Relaxed structures from a DFT study of interstitial O near the interface of amorphous HfO2 on amorphous InGaZnO4

They can include metastable forms and reference structures, such as a clean host or a free molecule. Learned potentials proposed many of the starting structures, and made any amorphous part.

A periodic cell (Ga20Hf40In20O161Zn20, charge -2), relaxed in r2SCAN:
261
Lattice="11 0 0 0 11 0 0 0 26.3517" pbc="T T T"
O 7.915 1.017 0.074
O 6.077 8.373 0.112
In 1.749 9.278 0.225
O 4.412 5.687 0.443
O 5.206 0.072 0.481
Ga 0.908 4.318 0.701
O 3.465 8.237 0.677
In 9.575 2.145 0.876
O 10.402 5.572 0.878
Zn 5.258 2.011 0.999
O 0.226 7.936 1.114
O 7.639 9.753 1.541
Zn 6.998 7.477 1.599
O 7.202 5.402 1.694
In 4.865 9.545 1.822
In 9.711 9.542 1.848
O 0.763 10.268 1.84
In 1.897 1.021 1.867
O 0.768 2.826 1.975
O 1.865 5.348 1.981
Zn 7.293 0.585 2.057
O 3.667 2.137 2.183
Ga 9.021 5.492 2.221
In 3.662 6.58 2.208
O 8.803 7.432 2.311
O 6.629 2.406 2.38
Ga 0.669 6.747 2.466
O 9.285 0.831 2.626
O 9.237 3.642 2.642
O 5.383 7.73 2.792
O 3.215 10.431 2.823
Zn 2.964 3.75 2.903
Zn 6.206 4.204 2.923
O 1.995 7.811 3.125
O 5.855 10.848 3.389
O 4.51 4.866 3.469
O 10.475 5.911 3.637
Ga 1.625 9.606 3.561
Zn 4.24 0.925 3.705
In 0.112 3.823 3.784
Zn 8.141 2.451 3.861
O 10.335 9.279 3.917
O 1.225 0.625 4.072
In 9.133 7.593 4.524
In 10.189 0.372 4.573
O 1.997 3.998 4.579
O 7.668 5.995 4.562
In 5.802 7.206 4.776
Ga 6.838 10.396 4.848
O 3.684 6.829 4.937
O 6.761 3.295 5.033
O 7.308 8.671 4.981
O 8.16 0.712 5.208
O 10.191 2.635 5.194
O 3.735 1.738 5.371
O 2.063 9.439 5.414
In 3.64 4.821 5.559
Ga 7.254 4.82 5.924
In 2.009 0.635 6.07
Zn 5.403 2.189 6.084
Ga 2.995 8.02 6.11
O 5.949 0.118 6.309
O 5.627 5.62 6.327
O 9.91 7.504 6.484
O 10.953 10.729 6.461
O 4.75 8.503 6.689
Zn 0.384 8.783 6.776
Ga 10.62 3.062 6.946
Ga 7.708 1.017 7.078
O 0.053 4.777 7.424
O 8.309 4.907 7.434
O 1.815 7.415 7.363
Ga 4.85 10.176 7.467
O 0.993 1.929 7.575
O 3.261 4.488 7.568
Ga 9.738 6.106 7.629
O 6.449 2.285 7.706
Zn 5.52 6.99 7.727
O 3.102 10.722 7.682
O 9.167 2.191 7.759
O 8.413 10.585 7.987
Zn 1.723 5.606 8.114
In 10.361 0.362 8.384
O 7.143 7.339 8.675
O 0.558 9.509 8.802
In 7.778 3.474 8.977
O 5.706 10.478 9.034
Zn 2.022 2.276 9.145
O 4.451 6.457 9.227
Ga 2.328 10.002 9.243
Ga 4.17 4.544 9.274
In 7.503 9.26 9.28
O 10.197 6.644 9.374
Zn 5.455 1.427 9.512
O 3.917 2.697 9.561
O 6.065 4.519 9.997
O 3.609 8.917 9.967
O 2.354 5.393 10.091
Ga 10.843 8.342 10.086
O 2.134 0.48 10.256
O 10.084 0.921 10.305
O 7.134 1.975 10.329
In 6.268 6.645 10.537
Ga 3.096 7.146 10.515
O 9.212 9.039 10.555
O 8.878 3.96 10.75
O 1.356 2.787 10.904
Ga 9.538 5.674 10.854
O 1.364 7.89 11.023
O 6.4 8.82 11.087
Ga 4.83 9.875 11.109
O 4.948 0.695 11.337
In 8.395 0.772 11.413
Zn 0.625 0.647 11.503
In 3.303 1.898 11.643
O 8.093 6.506 11.606
Zn 6.844 3.443 11.747
Ga 1.627 4.423 11.667
O 4.486 6.787 11.843
O 10.95 5.258 11.936
O 3.42 3.982 12.16
O 0.21 9.912 12.394
In 8.54 8.46 12.53
In 9.856 3.268 12.783
O 4.104 9.452 12.779
Ga 4.398 5.291 12.88
Ga 1.01 8.358 12.927
O 10.784 1.497 13.043
O 7.899 2.197 12.987
O 8.111 10.511 12.982
O 6.095 4.558 13.171
O 2.556 1.158 13.429
O 1.948 6.74 13.409
O 10.337 7.536 13.369
Zn 5.442 8.369 13.498
O 1.061 3.919 13.627
Zn 7.515 5.888 13.813
Zn 10.147 10.711 13.823
O 7.133 7.739 13.858
O 9.17 4.841 13.951
Hf 0.165 5.783 14.139
Zn 3.131 10.416 14.109
Hf 7.3 1.01 14.692
Hf 1.335 2.128 14.731
O 4.182 5.632 14.692
O 1.807 8.914 14.699
O 5.528 2.24 15.018
Hf 2.933 7.254 15.242
O 0.413 0.134 15.261
O 10.378 2.868 15.253
O 4.675 8.3 15.341
O 8.821 10.918 15.401
Hf 5.375 4.189 15.452
O 7.088 5.2 15.768
O 1.595 5.794 15.76
O 5.948 10.831 15.756
O 8.082 2.338 15.938
O 3.068 2.921 15.873
O 10.123 6.004 15.94
O 3.136 10.896 16.018
Hf 9.027 4.263 16.08
Hf 9.92 1.227 16.492
Hf 4.471 1.27 16.536
Hf 1.249 9.867 16.707
O 0.964 1.808 16.783
Hf 5.864 9.015 16.788
O 7.557 8.049 16.899
O 2.402 7.948 17.136
O 10.81 8.267 17.123
O 5.253 4.186 17.396
Hf 0.568 6.386 17.398
O 10.964 4.213 17.509
Hf 1.882 3.282 17.71
O 10.462 10.631 17.813
O 5.113 7.386 17.889
O 8.347 4.613 17.952
O 5.853 1.435 18.061
Hf 6.765 6.065 18.097
Hf 9.067 8.762 18.116
O 9.421 2 18.312
O 3.471 2.094 18.32
O 2.225 10.319 18.392
O 5.092 9.901 18.523
O 2.106 5.24 18.572
O 7.961 10.403 18.571
Hf 3.517 8.512 18.987
Hf 5.257 3.155 19.191
Hf 9.911 3.817 19.24
O 8.114 7.169 19.163
O 10.585 6.073 19.257
O 1.128 2.331 19.36
Hf 9.668 0.458 19.629
Hf 6.332 0.216 19.742
O 5.855 5.248 19.673
O 1.644 7.816 19.713
Hf 2.589 0.818 19.796
O 9.973 8.864 19.978
O 6.884 2.465 20.18
O 4.609 1.244 20.434
Hf 1.4 5.831 20.378
O 8.637 4.777 20.48
O 0.482 0.149 20.63
O 4.263 7.557 20.624
O 3.031 9.9 20.644
O 9.649 2.265 20.772
O 4.154 3.785 20.79
O 8.133 0.149 20.941
O 0.342 4.211 20.89
Hf 9.268 6.667 20.856
Hf 0.762 9.117 21.068
O 6.017 9.861 21.434
Hf 4.717 5.68 21.544
O 2.364 1.866 21.6
Hf 0.453 2.316 21.74
Hf 7.668 3.491 21.714
O 0.161 7.038 21.751
O 7.931 7.781 21.858
O 2.586 5.917 21.987
Hf 4.212 9.175 22.245
O 6.552 5.148 22.252
Hf 4.205 2.301 22.356
Hf 7.922 9.736 22.387
O 2.096 8.667 22.615
O 10.082 9.512 22.577
O 8.975 5.565 22.845
O 4.108 0.166 22.867
O 6.249 2.397 22.888
O 5.122 7.332 23.068
O 4.197 4.258 23.215
O 8.778 2.841 23.292
O 0.578 0.815 23.422
Hf 1.565 6.932 23.439
O 0.463 3.382 23.498
Hf 7.272 6.663 23.532
O 8.53 0.077 24.021
O 7.272 8.72 24.114
O 3.337 2.083 24.344
Hf 9.743 4.382 24.327
Hf 10.428 10.416 24.355
O 3.991 9.208 24.517
O 6.154 0.282 24.59
Hf 7.362 1.962 24.579
O 0.125 6.002 24.593
O 2.979 6.311 24.707
Hf 4.157 0.188 24.88
Hf 1.227 2.045 24.94
O 5.923 5.798 24.884
O 0.624 8.611 24.882
Hf 4.04 4.313 25.176
O 8.513 6.324 25.247
Hf 4.615 7.376 25.312
O 8.292 3.572 25.632
O 5.62 3.057 25.75
Hf 7.3 9.986 25.784
O 10.833 0.795 25.916
O 10.791 3.318 25.904
Hf 10.173 7.251 25.851
O 9.322 9.231 25.917
O 2.295 3.666 26.003
O 2.403 0.325 26.105
Zn 6.89 4.788 26.242

A periodic cell (Ga20Hf40In20O161Zn20, charge +1, net moment 1 μB), relaxed in r2SCAN:
261
Lattice="11 0 0 0 11 0 0 0 26.3517" pbc="T T T"
O 7.841 1.006 0.11
O 6.059 8.393 0.133
In 1.718 9.305 0.223
O 4.382 5.712 0.441
O 5.18 0.089 0.463
Ga 0.876 4.35 0.72
O 3.434 8.264 0.667
In 9.511 2.197 0.882
O 10.372 5.607 0.901
Zn 5.2 2.043 0.977
O 0.197 7.971 1.118
Zn 6.942 7.448 1.606
O 7.594 9.812 1.573
O 7.168 5.402 1.712
In 4.822 9.559 1.803
In 9.706 9.58 1.843
In 1.871 1.053 1.896
O 0.758 10.295 1.851
Zn 7.234 0.625 2.025
O 0.752 2.855 1.992
O 1.835 5.374 1.997
O 3.651 2.159 2.186
Ga 8.991 5.519 2.239
In 3.639 6.59 2.218
O 6.644 2.424 2.31
O 8.754 7.479 2.268
Ga 0.648 6.784 2.471
O 9.226 0.85 2.629
O 9.221 3.669 2.647
O 5.35 7.759 2.797
O 3.221 10.459 2.841
Zn 2.936 3.772 2.905
Zn 6.21 4.194 2.974
O 1.985 7.838 3.121
O 5.881 10.92 3.352
O 4.501 4.861 3.468
O 10.434 5.958 3.633
Ga 1.636 9.626 3.571
Zn 4.228 0.956 3.705
In 0.097 3.864 3.793
Zn 8.2 2.453 3.892
O 10.296 9.299 3.908
O 1.217 0.626 4.086
O 7.647 6.012 4.526
In 9.106 7.621 4.521
In 10.191 0.366 4.596
O 1.979 4.004 4.591
In 5.769 7.214 4.782
Ga 6.841 10.408 4.822
O 3.656 6.812 4.933
O 6.756 3.304 4.975
O 7.28 8.68 4.96
O 8.167 0.702 5.22
O 10.163 2.647 5.18
O 3.732 1.756 5.373
O 2.07 9.445 5.422
In 3.636 4.805 5.562
Ga 7.255 4.829 5.886
In 2.018 0.628 6.083
Zn 5.42 2.173 6.058
Ga 2.982 8.007 6.111
O 5.949 0.099 6.292
O 5.627 5.607 6.319
O 9.9 7.524 6.472
O 10.958 10.734 6.491
O 4.755 8.458 6.689
Zn 0.376 8.794 6.79
Ga 10.615 3.062 6.934
Ga 7.731 0.977 7.087
O 0.061 4.776 7.41
O 8.331 4.888 7.379
O 1.81 7.433 7.385
Ga 4.871 10.136 7.447
O 0.989 1.929 7.575
O 3.268 4.496 7.581
Ga 9.749 6.106 7.588
O 6.463 2.258 7.676
Zn 5.539 6.957 7.741
O 3.135 10.717 7.688
O 9.183 2.165 7.759
O 8.45 10.578 8.038
Zn 1.726 5.613 8.097
In 10.388 0.385 8.436
O 7.188 7.263 8.683
O 0.582 9.522 8.835
In 7.785 3.468 8.921
O 5.746 10.413 9.013
Zn 2.022 2.271 9.13
Ga 2.366 9.99 9.237
Ga 4.189 4.521 9.269
O 4.499 6.431 9.268
O 10.251 6.679 9.328
In 7.553 9.187 9.257
Zn 5.49 1.379 9.429
O 3.933 2.656 9.521
O 6.087 4.467 10.005
O 3.629 8.895 9.981
O 2.371 5.404 10.092
Ga 10.892 8.334 10.095
O 2.131 0.459 10.261
O 7.162 1.947 10.269
O 10.074 0.916 10.395
Ga 3.135 7.138 10.542
O 9.002 3.972 10.574
In 6.313 6.59 10.557
O 9.259 9.032 10.604
Ga 9.61 5.697 10.775
O 1.345 2.752 10.902
O 1.386 7.896 11.103
O 6.464 8.773 11.08
Ga 4.894 9.83 11.096
O 5.038 0.656 11.287
In 8.299 0.638 11.366
Zn 0.635 0.586 11.543
In 3.366 1.829 11.552
Ga 1.691 4.397 11.607
O 8.162 6.438 11.614
Zn 6.733 3.324 11.697
O 10.981 5.205 11.891
O 4.519 6.75 11.888
O 3.511 3.922 12.072
In 9.829 3.225 12.433
In 8.569 8.442 12.558
O 0.256 9.939 12.574
O 4.197 9.418 12.777
O 7.911 2.159 12.889
Ga 4.449 5.215 12.88
Ga 1.033 8.324 12.997
O 8.079 10.495 13.037
O 10.775 1.553 13.135
O 6.178 4.525 13.134
O 2.61 0.998 13.296
O 10.373 7.454 13.343
O 1.211 3.922 13.529
O 1.983 6.684 13.514
Zn 5.476 8.239 13.471
Zn 7.735 5.798 13.696
O 7.18 7.626 13.833
Zn 10.244 10.739 13.946
O 9.352 4.617 13.956
Hf 0.213 5.687 14.097
Zn 3.24 10.314 14.154
Hf 1.405 2.127 14.432
Hf 7.417 0.976 14.647
O 4.258 5.512 14.707
O 1.825 8.849 14.769
O 5.652 2.258 15.044
Hf 2.98 7.099 15.308
O 4.668 8.213 15.309
Hf 5.677 4.234 15.382
O 8.98 10.921 15.404
O 0.661 0.349 15.511
O 10.965 2.898 15.724
O 7.333 5.229 15.682
O 6.07 10.833 15.722
O 8.383 2.374 15.768
O 2.904 2.676 15.756
O 1.726 5.505 15.946
O 10.253 6.026 15.881
O 3.322 10.754 16.056
Hf 9.196 4.281 16.162
Hf 4.492 1.291 16.489
Hf 10.027 1.22 16.584
Hf 1.276 9.756 16.717
Hf 5.807 9.043 16.763
O 7.498 8.083 16.919
O 2.357 7.837 17.143
O 10.782 8.266 17.137
Hf 1.841 3.547 17.334
O 5.348 4.261 17.312
Hf 0.589 6.432 17.467
O 10.905 4.325 17.608
O 1.014 1.644 17.808
O 10.385 10.583 17.828
O 5.064 7.389 17.883
O 5.779 1.459 18.032
O 8.338 4.636 17.954
Hf 6.751 6.1 18.127
Hf 9.02 8.787 18.126
O 3.406 2.339 18.234
O 9.373 2.009 18.334
O 2.25 10.219 18.362
O 5.081 9.894 18.531
O 2.133 5.218 18.593
O 7.907 10.422 18.602
Hf 3.525 8.484 19
O 0.981 2.436 19.066
Hf 5.169 3.22 19.132
O 8.105 7.183 19.181
Hf 9.869 3.822 19.307
O 10.585 6.094 19.313
Hf 6.259 0.24 19.747
Hf 9.583 0.438 19.657
Hf 2.529 0.851 19.662
O 5.824 5.276 19.673
O 1.632 7.787 19.699
O 9.944 8.902 19.989
O 6.782 2.469 20.152
O 4.481 1.258 20.347
Hf 1.387 5.783 20.403
O 0.47 0.196 20.539
O 8.624 4.791 20.542
O 2.958 9.941 20.624
O 4.239 7.591 20.657
O 9.619 2.244 20.802
O 4.128 3.827 20.785
O 0.398 4.086 20.825
Hf 9.244 6.714 20.9
O 8.053 0.191 20.964
Hf 0.777 9.137 21.025
O 2.243 1.955 21.422
O 5.947 9.912 21.443
Hf 4.674 5.707 21.578
Hf 7.547 3.499 21.691
O 0.148 7.046 21.757
Hf 0.348 2.252 21.873
O 7.869 7.825 21.854
O 2.55 5.949 22.012
Hf 4.151 9.213 22.245
Hf 4.091 2.328 22.313
O 6.516 5.174 22.265
Hf 7.862 9.771 22.399
O 2.048 8.703 22.611
O 10.023 9.579 22.573
O 4.011 0.215 22.839
O 6.145 2.401 22.868
O 8.963 5.669 22.876
O 5.079 7.366 23.089
O 4.141 4.28 23.207
O 8.668 2.915 23.285
O 0.569 0.814 23.455
O 0.377 3.392 23.536
Hf 7.236 6.694 23.543
Hf 1.508 6.973 23.455
O 8.474 0.116 24.053
O 7.24 8.739 24.128
O 3.236 2.115 24.293
Hf 9.669 4.422 24.357
Hf 10.372 10.425 24.377
O 3.949 9.252 24.512
O 6.093 0.294 24.559
Hf 7.258 1.997 24.563
O 0.079 6.026 24.618
O 2.939 6.341 24.713
Hf 4.092 0.233 24.855
O 5.882 5.815 24.884
O 0.569 8.638 24.889
Hf 1.177 2.07 25.001
Hf 3.99 4.348 25.17
O 8.462 6.299 25.286
Hf 4.572 7.403 25.308
O 5.561 3.051 25.707
O 8.24 3.548 25.668
Hf 7.235 10.011 25.767
O 10.755 0.826 25.931
O 10.744 3.366 25.932
Hf 10.121 7.265 25.88
O 9.263 9.254 25.946
O 2.259 3.683 26.017
O 2.356 0.376 26.108
Zn 6.859 4.821 26.245

A periodic cell (Ga20Hf40In20O161Zn20), relaxed in HSE06:
261
Lattice="11 0 0 0 11 0 0 0 26.3517" pbc="T T T"
O 7.869 1.058 0.055
O 6.049 8.411 0.111
In 1.711 9.317 0.245
O 4.367 5.725 0.427
O 5.171 0.088 0.471
Ga 0.868 4.335 0.721
O 3.427 8.281 0.659
In 9.519 2.154 0.886
O 10.388 5.611 0.882
Zn 5.226 2.026 1.002
O 0.185 7.976 1.121
O 7.658 9.786 1.513
Zn 6.965 7.486 1.593
O 7.18 5.418 1.686
In 4.831 9.564 1.808
In 1.875 1.038 1.912
In 9.695 9.541 1.866
O 0.734 10.297 1.853
O 0.784 2.855 2.001
O 1.842 5.378 1.974
Zn 7.265 0.595 2.064
O 3.642 2.146 2.2
Ga 8.996 5.511 2.217
In 3.629 6.604 2.192
O 8.771 7.445 2.311
O 6.606 2.42 2.37
Ga 0.641 6.767 2.459
O 9.235 3.669 2.624
O 9.245 0.889 2.659
O 5.342 7.749 2.776
O 3.196 10.443 2.814
Zn 2.937 3.773 2.899
Zn 6.184 4.214 2.913
O 1.974 7.829 3.106
O 5.848 10.84 3.389
O 4.49 4.891 3.462
O 10.456 5.927 3.629
Ga 1.626 9.616 3.565
Zn 4.232 0.927 3.703
Zn 8.153 2.454 3.84
In 0.095 3.849 3.791
O 10.281 9.291 3.922
O 1.208 0.603 4.095
O 7.646 5.987 4.538
In 9.098 7.594 4.516
In 10.181 0.364 4.592
O 1.982 4.016 4.586
In 5.778 7.181 4.742
Ga 6.831 10.372 4.842
O 3.671 6.841 4.941
O 6.776 3.271 5.035
O 7.268 8.641 4.976
O 8.167 0.656 5.236
O 10.191 2.639 5.185
O 3.738 1.69 5.394
O 2.056 9.433 5.416
In 3.617 4.846 5.544
Ga 7.244 4.814 5.897
In 2.011 0.607 6.078
Zn 5.429 2.15 6.06
Ga 2.99 8.024 6.12
O 5.965 0.078 6.321
O 5.621 5.613 6.305
O 9.897 7.487 6.46
O 10.949 10.722 6.492
O 4.737 8.469 6.718
Zn 0.365 8.776 6.766
Ga 10.62 3.038 6.936
Ga 7.726 0.96 7.086
O 0.051 4.751 7.428
O 8.31 4.886 7.404
O 1.803 7.422 7.365
Ga 4.863 10.14 7.465
O 0.988 1.907 7.573
O 3.278 4.513 7.561
Ga 9.744 6.081 7.588
O 6.465 2.232 7.703
Zn 5.529 6.961 7.73
O 3.118 10.698 7.69
O 9.182 2.155 7.762
Zn 1.724 5.605 8.083
O 8.435 10.574 8.067
In 10.375 0.361 8.421
O 7.156 7.287 8.7
O 0.574 9.505 8.84
In 7.782 3.445 8.925
O 5.728 10.405 9.033
Zn 2.027 2.251 9.125
Ga 2.351 9.985 9.24
Ga 4.188 4.527 9.253
O 4.486 6.429 9.265
O 10.222 6.659 9.333
In 7.533 9.194 9.277
Zn 5.49 1.38 9.448
O 3.927 2.675 9.523
O 6.086 4.478 9.995
O 3.603 8.896 10.006
O 2.363 5.407 10.094
Ga 10.88 8.312 10.086
O 2.129 0.458 10.256
O 7.161 1.952 10.294
O 10.071 0.88 10.374
In 6.292 6.6 10.549
Ga 3.127 7.132 10.546
O 8.965 3.963 10.613
O 9.25 9.001 10.602
Ga 9.578 5.69 10.784
O 1.352 2.752 10.895
O 1.367 7.883 11.104
O 6.445 8.777 11.088
Ga 4.876 9.837 11.107
O 5.001 0.663 11.29
In 8.324 0.682 11.384
Zn 0.63 0.592 11.532
In 3.352 1.845 11.549
Ga 1.676 4.396 11.597
O 8.132 6.44 11.612
Zn 6.754 3.36 11.694
O 10.962 5.203 11.887
O 4.507 6.736 11.878
O 3.484 3.924 12.098
In 9.819 3.254 12.477
In 8.559 8.451 12.542
O 0.262 9.947 12.578
O 4.193 9.424 12.789
O 7.913 2.176 12.909
Ga 4.436 5.217 12.884
Ga 1.016 8.329 12.992
O 8.09 10.509 13.018
O 10.764 1.571 13.112
O 6.163 4.533 13.147
O 2.589 1.025 13.288
O 10.358 7.463 13.337
O 1.181 3.935 13.527
O 1.965 6.7 13.525
Zn 5.482 8.274 13.499
Zn 7.71 5.825 13.71
O 7.192 7.659 13.834
Zn 10.241 10.759 13.94
O 9.334 4.65 13.963
Hf 0.205 5.704 14.095
Zn 3.214 10.336 14.14
Hf 1.386 2.139 14.435
Hf 7.403 0.99 14.656
O 4.254 5.529 14.709
O 1.816 8.859 14.774
O 5.635 2.266 15.059
Hf 2.973 7.123 15.312
O 4.669 8.22 15.334
Hf 5.664 4.244 15.389
O 8.964 10.942 15.396
O 0.641 0.361 15.491
O 10.907 2.909 15.678
O 7.32 5.233 15.692
O 6.056 10.84 15.726
O 8.354 2.385 15.782
O 2.89 2.692 15.755
O 10.261 6.026 15.887
O 1.734 5.527 15.952
O 3.297 10.782 16.047
Hf 9.192 4.289 16.159
Hf 4.485 1.296 16.503
Hf 10.013 1.234 16.576
Hf 1.281 9.782 16.722
Hf 5.818 9.044 16.78
O 7.507 8.079 16.932
O 2.362 7.855 17.148
O 10.792 8.269 17.14
Hf 1.865 3.558 17.348
O 5.337 4.259 17.316
Hf 0.595 6.435 17.47
O 10.922 4.315 17.604
O 0.998 1.683 17.733
O 10.401 10.59 17.805
O 5.086 7.399 17.898
O 5.784 1.462 18.039
O 8.353 4.641 17.951
Hf 6.768 6.105 18.139
Hf 9.034 8.789 18.126
O 3.415 2.332 18.235
O 9.376 1.995 18.335
O 2.256 10.237 18.367
O 5.083 9.903 18.527
O 2.134 5.229 18.6
O 7.917 10.421 18.588
O 0.999 2.374 19.01
Hf 3.529 8.493 19.014
Hf 5.187 3.217 19.143
O 8.127 7.186 19.19
Hf 9.885 3.796 19.302
O 10.59 6.098 19.312
Hf 6.285 0.246 19.748
Hf 9.617 0.412 19.658
Hf 2.57 0.836 19.697
O 5.842 5.269 19.671
O 1.637 7.793 19.703
O 9.956 8.979 19.971
O 6.798 2.472 20.16
O 4.507 1.264 20.357
Hf 1.381 5.791 20.407
O 0.511 0.191 20.548
O 8.637 4.762 20.53
O 2.994 9.94 20.621
O 4.242 7.587 20.658
O 9.671 2.214 20.784
O 4.157 3.826 20.796
O 0.406 4.08 20.808
O 8.073 0.184 20.948
Hf 9.244 6.671 20.91
Hf 0.772 9.14 21.036
O 2.262 1.973 21.412
O 5.971 9.913 21.438
Hf 4.671 5.711 21.593
Hf 7.533 3.516 21.711
O 0.146 7.045 21.746
Hf 0.367 2.249 21.882
O 7.907 7.82 21.859
O 2.548 5.946 22.008
Hf 4.111 2.331 22.331
O 6.515 5.194 22.266
Hf 4.173 9.219 22.253
Hf 7.884 9.768 22.394
O 2.063 8.7 22.596
O 10.063 9.572 22.561
O 4.034 0.221 22.845
O 6.151 2.418 22.871
O 8.951 5.641 22.858
O 5.088 7.375 23.082
O 4.142 4.283 23.213
O 8.686 2.905 23.262
O 0.587 0.819 23.451
O 0.383 3.386 23.543
Hf 1.524 6.98 23.458
Hf 7.242 6.712 23.551
O 8.495 0.105 24.017
O 7.242 8.754 24.111
O 3.246 2.108 24.3
Hf 9.675 4.422 24.348
Hf 10.383 10.419 24.372
O 3.962 9.259 24.494
O 6.107 0.31 24.578
Hf 7.29 1.998 24.575
O 0.087 6.025 24.59
O 2.947 6.351 24.702
Hf 4.111 0.232 24.87
O 5.886 5.841 24.884
O 0.609 8.632 24.891
Hf 1.185 2.061 25.005
Hf 3.984 4.361 25.177
O 8.489 6.337 25.252
Hf 4.58 7.423 25.313
O 8.226 3.599 25.608
O 5.547 3.078 25.736
Hf 7.271 10.024 25.781
O 10.777 0.806 25.916
O 10.726 3.338 25.944
Hf 10.147 7.273 25.857
O 9.295 9.24 25.882
O 2.243 3.692 25.998
O 2.362 0.37 26.114
Zn 6.837 4.815 26.24
